Relaxed structures: P-43m Cu3NbS4(110) on I-42d CuGaSe2(110)

2 cells of Cu3NbS4(110) on 2 of CuGaSe2(110), with [1-10] along [1-10]; the film is strained by +2.7% and +1.3% in the plane and −1.3% along its normal. The learned potential PET-MAD placed the film on the substrate, for up to three pairs of terminations. DFT then relaxed up to 6 Å on each side of the interface, with the rest of the substrate held and the rest of the film rigid, and the same atoms of each slab alone.

The interface (54 Cu, 24 Ga, 10 Nb, 40 S and 48 Se atoms), relaxed in r2SCAN+rVV10:
176
Lattice="4.6083 6.4309 0 -8.9742 6.4309 0 0 0 56" pbc="T T F"
Se -3.401 2.473 6.526
Se -5.584 8.904 6.526
Se -7.938 5.701 6.868
Se -1.146 5.7 6.868
Ga -5.898 6.819 7.446
Ga 0.893 6.819 7.446
Cu -1.494 3.41 7.471
Cu -3.676 9.841 7.471
Cu -6.474 9.459 8.668
Cu 0.317 9.459 8.668
Se 0.098 2.423 8.88
Se -4.485 5.522 8.876
Se 2.306 5.522 8.876
Ga -2.25 6.434 8.865
Ga 4.541 6.435 8.865
Se -2.085 8.853 8.88
Ga -1.067 3.226 10.836
Cu -5.586 6.423 10.821
Cu 1.205 6.423 10.821
Se -5.537 8.832 10.812
Se 1.254 8.832 10.812
Ga -3.25 9.657 10.836
Se -7.863 5.647 10.856
Se -1.071 5.647 10.856
Cu 0 0 12.814
Se 0.021 2.399 12.83
Ga -4.487 3.215 12.814
Ga 2.304 3.215 12.814
Se -4.448 5.639 12.799
Se 2.343 5.639 12.799
Cu -2.183 6.431 12.814
Se -2.161 8.83 12.83
Se -3.356 2.424 14.808
Cu -1.091 3.215 14.792
Se -1.07 5.615 14.777
Ga -5.579 6.431 14.792
Ga 1.213 6.431 14.792
Se -5.539 8.855 14.808
Cu -3.274 9.646 14.792
Se -3.253 12.045 14.777
Ga 0 0 16.77
Se 0.039 2.424 16.755
Cu -4.487 3.215 16.77
Cu 2.304 3.215 16.77
Se -4.466 5.615 16.785
Se 2.326 5.615 16.785
Ga -2.183 6.431 16.77
Se -2.144 8.855 16.755
Ga -1.091 3.215 18.748
Cu -5.579 6.431 18.748
Cu 1.213 6.431 18.748
Se -5.557 8.83 18.733
Se 1.234 8.83 18.733
Ga -3.274 9.646 18.748
Se -7.843 5.639 18.763
Se -1.052 5.639 18.763
Cu 0 0 20.726
Se 0.021 2.399 20.741
Ga -4.487 3.215 20.726
Ga 2.304 3.215 20.726
Se -4.448 5.639 20.711
Se 2.343 5.639 20.711
Cu -2.183 6.431 20.726
Se -2.161 8.83 20.741
Se -3.356 2.424 22.719
Cu -1.091 3.215 22.704
Se -1.07 5.615 22.689
Ga -5.579 6.431 22.704
Ga 1.213 6.431 22.704
Se -5.539 8.855 22.719
Cu -3.274 9.646 22.704
Se -3.253 12.045 22.689
Ga 0.002 0.013 24.673
Se 0.027 2.436 24.669
Cu 2.296 3.208 24.686
Se -4.45 5.602 24.693
Se 2.329 5.61 24.694
Ga -2.171 6.422 24.687
Se -2.15 8.847 24.658
Cu 0.121 9.628 24.697
Se -7.777 5.603 26.614
Se -5.61 8.725 26.635
Se 1.261 8.798 26.647
Ga -3.376 9.612 26.613
Ga -1.054 3.228 26.702
Se -1.057 5.652 26.695
Cu 1.22 6.371 26.677
Cu -5.428 6.273 26.792
Cu -0.188 0.249 28.138
Ga -4.724 3.686 28.07
Ga 2.208 3.312 28.51
Se 2.375 5.691 28.639
Cu -2.309 6.337 28.633
Se -2.131 8.829 28.556
Se -0.043 2.485 28.751
Se -4.586 5.78 28.943
Cu -3.441 9.193 30.447
Cu 1.023 5.927 30.495
S -5.69 8.972 30.51
S -1.22 5.7 30.551
S -0.202 2.356 32.445
Nb -0.272 4.645 32.395
Nb -4.749 7.847 32.368
S -2.546 8.623 32.45
Cu 2.01 3.092 32.495
S 1.943 5.396 32.497
S -4.666 5.58 32.489
Cu -2.457 6.316 32.507
Cu -1.376 3.025 34.318
S -1.334 5.395 34.323
Cu -5.855 6.265 34.331
S -5.805 8.617 34.28
S 0.985 8.615 34.338
Cu -3.628 9.46 34.319
S -3.497 11.84 34.337
Cu 0.844 6.232 34.352
S -0.345 2.163 36.214
S -4.833 5.378 36.214
S 2.059 5.521 36.218
Cu 4.318 6.223 36.221
Nb 2.081 7.833 36.213
S -2.428 8.736 36.218
Cu -0.169 9.438 36.221
Nb -2.406 11.048 36.213
Cu -1.4 3.023 38.117
S -1.313 5.399 38.139
Cu -5.887 6.239 38.117
Cu 0.901 6.245 38.116
S -5.8 8.614 38.139
S 0.993 8.616 38.094
Cu -3.586 9.46 38.116
S -3.494 11.831 38.094
S -0.245 2.305 40.02
Cu 2.013 3.007 40.023
Nb -0.224 4.617 40.016
S 1.959 5.379 40.017
S -4.732 5.521 40.02
Cu -2.474 6.223 40.023
Nb -4.711 7.832 40.016
S -2.528 8.594 40.017
Cu -1.403 3.029 41.918
S -1.311 5.4 41.896
Cu -5.89 6.245 41.918
Cu 0.904 6.239 41.92
S -5.798 8.616 41.896
S 0.991 8.614 41.941
Cu -3.583 9.454 41.92
S -3.496 11.83 41.941
S -0.345 2.163 43.819
S -4.833 5.378 43.819
S 2.059 5.521 43.822
Cu 4.318 6.223 43.826
Nb 2.081 7.833 43.818
S -2.428 8.736 43.822
Cu -0.169 9.438 43.826
Nb -2.406 11.048 43.818
Cu -1.361 2.994 45.745
Cu -5.848 6.209 45.745
Cu 0.828 6.242 45.679
S 0.985 8.615 45.694
Cu -3.659 9.457 45.679
S -3.502 11.831 45.694
S -1.328 5.356 45.76
S -5.815 8.572 45.76
S 1.988 5.433 47.51
S -2.499 8.649 47.51
S -0.175 2.354 47.627
Cu 2.047 3.083 47.576
S -4.662 5.569 47.627
Cu -2.44 6.298 47.576
Nb -0.241 4.628 47.671
Nb -4.728 7.843 47.671
Cu 0.806 6.513 49.042
Cu -3.681 9.729 49.042
S -1.218 5.76 49.478
S -5.705 8.975 49.478

The strained slab of P-43m Cu3NbS4(110) alone (30 Cu, 10 Nb and 40 S atoms), relaxed in r2SCAN+rVV10:
80
Lattice="4.6083 6.4309 0 -8.9742 6.4309 0 0 0 32" pbc="T T F"
S -1.233 5.737 6.542
S -5.72 8.955 6.543
Cu 0.812 6.451 6.918
Cu -3.675 9.669 6.92
S -0.173 2.341 8.393
Nb -0.254 4.625 8.358
S -4.661 5.557 8.392
Nb -4.741 7.841 8.358
Cu 2.043 3.091 8.456
S 1.974 5.439 8.502
Cu -2.445 6.306 8.454
S -2.512 8.654 8.502
Cu -1.359 2.994 10.272
S -1.333 5.359 10.28
Cu -5.845 6.209 10.271
Cu 0.828 6.224 10.339
S -5.82 8.573 10.281
S 0.981 8.61 10.321
Cu -3.659 9.439 10.339
S -3.506 11.825 10.321
S -0.348 2.157 12.197
S -4.835 5.373 12.197
S 2.056 5.515 12.2
Cu 4.315 6.217 12.204
Nb 2.078 7.827 12.196
S -2.431 8.73 12.2
Cu -0.172 9.432 12.204
Nb -2.409 11.042 12.196
Cu -1.403 3.018 14.1
S -1.316 5.393 14.122
Cu -5.89 6.233 14.1
Cu 0.899 6.239 14.099
S -5.803 8.608 14.122
S 0.99 8.61 14.077
Cu -3.588 9.454 14.099
S -3.497 11.825 14.077
S -0.248 2.3 16.003
Cu 2.011 3.001 16.006
Nb -0.226 4.611 15.999
S 1.956 5.373 16
S -4.735 5.515 16.003
Cu -2.476 6.217 16.006
Nb -4.713 7.827 15.999
S -2.531 8.588 16
Cu -1.406 3.024 17.901
S -1.314 5.394 17.879
Cu -5.893 6.239 17.901
Cu 0.901 6.233 17.903
S -5.801 8.61 17.879
S 0.988 8.608 17.924
Cu -3.586 9.448 17.903
S -3.499 11.824 17.924
S -0.348 2.157 19.802
S -4.835 5.373 19.802
S 2.056 5.515 19.805
Cu 4.315 6.217 19.809
Nb 2.078 7.827 19.801
S -2.431 8.73 19.805
Cu -0.172 9.432 19.809
Nb -2.409 11.042 19.801
Cu -1.364 2.988 21.728
S -1.331 5.35 21.743
Cu -5.851 6.203 21.728
Cu 0.825 6.236 21.662
S -5.818 8.566 21.743
S 0.983 8.61 21.677
Cu -3.662 9.451 21.662
S -3.505 11.825 21.677
S 1.986 5.427 23.493
S -2.501 8.643 23.493
S -0.178 2.348 23.61
Cu 2.045 3.077 23.559
S -4.665 5.563 23.61
Cu -2.443 6.292 23.559
Nb -0.244 4.622 23.654
Nb -4.731 7.838 23.654
Cu 0.803 6.508 25.025
Cu -3.683 9.723 25.025
S -1.221 5.754 25.462
S -5.708 8.969 25.462
